Relaxed structures: Fm-3m K2Te(111) on R-3c Al6Ge5(10-11)

4 cells of K2Te(111) on 2 of Al6Ge5(10-11), with [1-21] along [10-1-2]; the film is strained by +2.2% and −0.7% in the plane and −0.5% along its normal. The learned potential PET-MAD placed the film on the substrate, for up to three pairs of terminations. DFT then relaxed up to 6 Å on each side of the interface, with the rest of the substrate held and the rest of the film rigid, and the same atoms of each slab alone.

The interface (72 Al, 60 Ge, 32 K and 16 Te atoms), relaxed in r2SCAN+rVV10:
180
Lattice="6.7711 7.5983 0 -8.5267 7.5983 0 0 0 53.76" pbc="T T F"
Ge -0.944 1.045 7.323
Ge -1.822 8.643 7.323
Ge -3.914 4.057 7.64
Ge -4.792 11.656 7.64
Al -1.521 3.393 7.698
Al -2.399 10.992 7.698
Al -3.192 6.586 7.839
Al 4.457 6.586 7.839
Ge -0.394 5.582 8.525
Ge -1.271 13.18 8.525
Al -7.5 8.162 8.738
Al 0.149 8.162 8.738
Ge -6.129 10.185 9.332
Ge 1.52 10.185 9.332
Al -2.582 4.872 9.709
Al -3.46 12.471 9.709
Al -2.343 8.741 9.893
Al 5.306 8.741 9.893
Ge -4.188 6.913 10.137
Ge 3.461 6.913 10.137
Al 0.392 3.788 10.282
Al -0.486 11.387 10.282
Al -6.57 6.358 10.67
Al 1.079 6.358 10.67
Al -4.709 9.223 11.182
Al 2.94 9.222 11.182
Ge -1.803 3.264 11.475
Ge -2.68 10.862 11.475
Ge 0.318 0.432 11.602
Ge -0.559 8.03 11.602
Al -3.501 5.343 12.104
Al 4.148 5.343 12.104
Ge 1.823 4.623 12.502
Ge 0.946 12.222 12.502
Al 1.305 2.208 13.103
Al 0.427 9.806 13.103
Ge -1.789 6.576 13.306
Ge 5.86 6.576 13.306
Ge -4.984 8.57 13.633
Ge 2.664 8.57 13.633
Al -2.52 3.052 13.844
Al -3.397 10.65 13.844
Al -0.061 5.067 14.274
Al -0.939 12.666 14.274
Al -5.206 6.189 14.496
Al 2.443 6.189 14.496
Al -2.747 8.205 14.927
Al 4.902 8.205 14.927
Ge -0.282 2.686 15.138
Ge -1.16 10.285 15.138
Ge -3.478 4.681 15.465
Ge 4.171 4.681 15.465
Al -6.572 9.049 15.668
Al 1.077 9.049 15.668
Ge -7.09 6.633 16.269
Ge 0.559 6.633 16.269
Al -1.781 5.841 16.87
Al -2.659 13.44 16.87
Ge 2.913 3.269 17.073
Ge 2.035 10.867 17.073
Ge -3.265 7.922 17.4
Ge 4.383 7.922 17.4
Al -0.504 2.139 17.611
Al -1.382 9.737 17.611
Al 1.217 4.813 18.042
Al 0.339 12.411 18.042
Al -5.606 7.429 18.263
Al 2.043 7.429 18.263
Al -3.885 10.103 18.694
Al 3.764 10.103 18.694
Ge -1.123 4.32 18.905
Ge -2.001 11.918 18.905
Ge 1.225 1.374 19.232
Ge 0.347 8.973 19.232
Al -2.608 6.4 19.435
Al 5.041 6.4 19.435
Ge -4.948 5.608 20.036
Ge 2.701 5.608 20.036
Al 2.183 3.193 20.637
Al 1.305 10.791 20.637
Ge -0.911 7.561 20.84
Ge 6.738 7.561 20.84
Ge -4.107 9.555 21.167
Ge 3.542 9.555 21.167
Al -1.642 4.037 21.378
Al -2.52 11.635 21.378
Al 0.817 6.053 21.809
Al -0.061 13.651 21.809
Al -4.328 7.174 22.031
Al 3.321 7.174 22.031
Al -0.992 1.592 22.461
Al -1.869 9.19 22.461
Ge 0.595 3.671 22.672
Ge -0.282 11.27 22.672
Ge -2.6 5.666 22.999
Ge 5.049 5.666 22.999
Al -5.694 10.034 23.202
Al 1.955 10.034 23.202
Ge -6.143 7.631 23.894
Ge 1.542 7.641 23.865
Al -0.817 6.856 24.282
Al -1.713 14.369 24.396
Ge -3.953 4.308 24.632
Ge -4.739 11.83 24.627
Ge 5.289 8.872 24.777
Ge -2.471 8.909 25.002
Al 0.57 3.046 25.119
Al -0.676 10.79 25.182
Al 2.176 5.841 25.586
Al -5.546 5.94 25.784
Al -1.964 3.434 25.909
Al 3.176 8.577 26.14
Ge -0.242 5.227 26.19
Al -4.819 8.52 26.165
Al -3.149 11.126 26.393
Ge -1.168 13.004 26.566
Al -1.72 7.171 26.829
Ge 1.081 9.853 26.779
Al 5.804 7.563 26.872
Ge 1.7 2.193 27.177
Al -4.003 4.171 27.435
Ge 3.53 6.535 27.774
Ge -3.991 6.703 27.898
Ge -2.305 2.442 28.163
Al 1.057 6.003 28.191
Ge -0.1 8.285 28.534
Ge -0.156 1.288 28.801
Al -2.578 13.195 28.767
Al 2.505 8.688 28.907
Ge -3.635 10.878 28.87
Al 2.372 3.882 28.965
Al -2.572 8.598 29.27
K 0.064 11.284 29.628
K -1.471 4.715 30.128
K -5.928 8.17 30.217
K 3.709 6.33 31.177
Te -1.492 13.501 31.536
Te 2.618 9.537 31.556
Te 1.679 3.719 31.689
Te -2.835 7.505 31.71
K -0.717 1.478 32.448
K 0.407 7.124 32.533
K -3.486 10.744 32.489
K -5.059 5.102 32.733
K 1.519 3.884 35.043
K -2.744 7.684 35.043
K 2.773 9.583 35.043
K -1.49 13.382 35.043
Te -0.732 1.364 36.2
Te -4.995 5.163 36.2
Te 0.522 7.063 36.2
Te -3.741 10.862 36.2
K -1.724 4.541 37.361
K 3.793 6.44 37.361
K -5.987 8.34 37.361
K -0.47 10.24 37.361
K -0.738 1.352 39.714
K -5.001 5.151 39.714
K 0.516 7.051 39.714
K -3.747 10.85 39.714
Te -1.735 4.53 40.871
Te 3.782 6.43 40.871
Te -5.998 8.329 40.871
Te -0.481 10.229 40.871
K 1.536 3.908 42.032
K -2.727 7.707 42.032
K 2.79 9.606 42.032
K -1.473 13.405 42.032
K -1.75 4.504 44.37
K 3.767 6.404 44.37
K -6.014 8.303 44.37
K -0.497 10.203 44.37
Te 1.524 3.891 45.566
Te -2.739 7.691 45.566
Te 2.778 9.59 45.566
Te -1.486 13.389 45.566
K -0.727 1.368 46.655
K -4.99 5.167 46.655
K 0.527 7.066 46.655
K -3.736 10.866 46.655

The strained slab of Fm-3m K2Te(111) alone (32 K and 16 Te atoms), relaxed in r2SCAN+rVV10:
48
Lattice="6.7711 7.5983 0 -8.5267 7.5983 0 0 0 30.24" pbc="T T F"
K -1.546 4.871 7.019
K 3.974 6.781 7.023
K -5.815 8.675 7.031
K -0.296 10.577 7.013
Te 1.719 4.255 8.092
Te -2.544 8.048 8.094
Te 2.972 9.951 8.091
Te -1.293 13.746 8.095
K -0.527 1.728 9.29
K -4.789 5.523 9.285
K 0.719 7.428 9.289
K -3.534 11.219 9.284
K 1.701 4.224 11.615
K -2.563 8.023 11.615
K 2.954 9.922 11.615
K -1.309 13.722 11.615
Te -0.55 1.703 12.773
Te -4.814 5.503 12.773
Te 0.704 7.402 12.773
Te -3.56 11.201 12.773
K -1.542 4.88 13.933
K 3.975 6.78 13.933
K -5.806 8.679 13.933
K -0.289 10.579 13.933
K -0.556 1.691 16.286
K -4.82 5.49 16.286
K 0.697 7.39 16.286
K -3.566 11.189 16.286
Te -1.553 4.869 17.443
Te 3.964 6.769 17.443
Te -5.817 8.668 17.443
Te -0.299 10.568 17.443
K 1.718 4.247 18.604
K -2.546 8.046 18.604
K 2.972 9.946 18.604
K -1.292 13.745 18.604
K -1.569 4.843 20.942
K 3.948 6.743 20.942
K -5.832 8.643 20.942
K -0.315 10.542 20.942
Te 1.705 4.231 22.139
Te -2.558 8.03 22.139
Te 2.959 9.93 22.139
Te -1.304 13.729 22.139
K -0.545 1.707 23.227
K -4.808 5.506 23.227
K 0.709 7.406 23.227
K -3.555 11.205 23.227
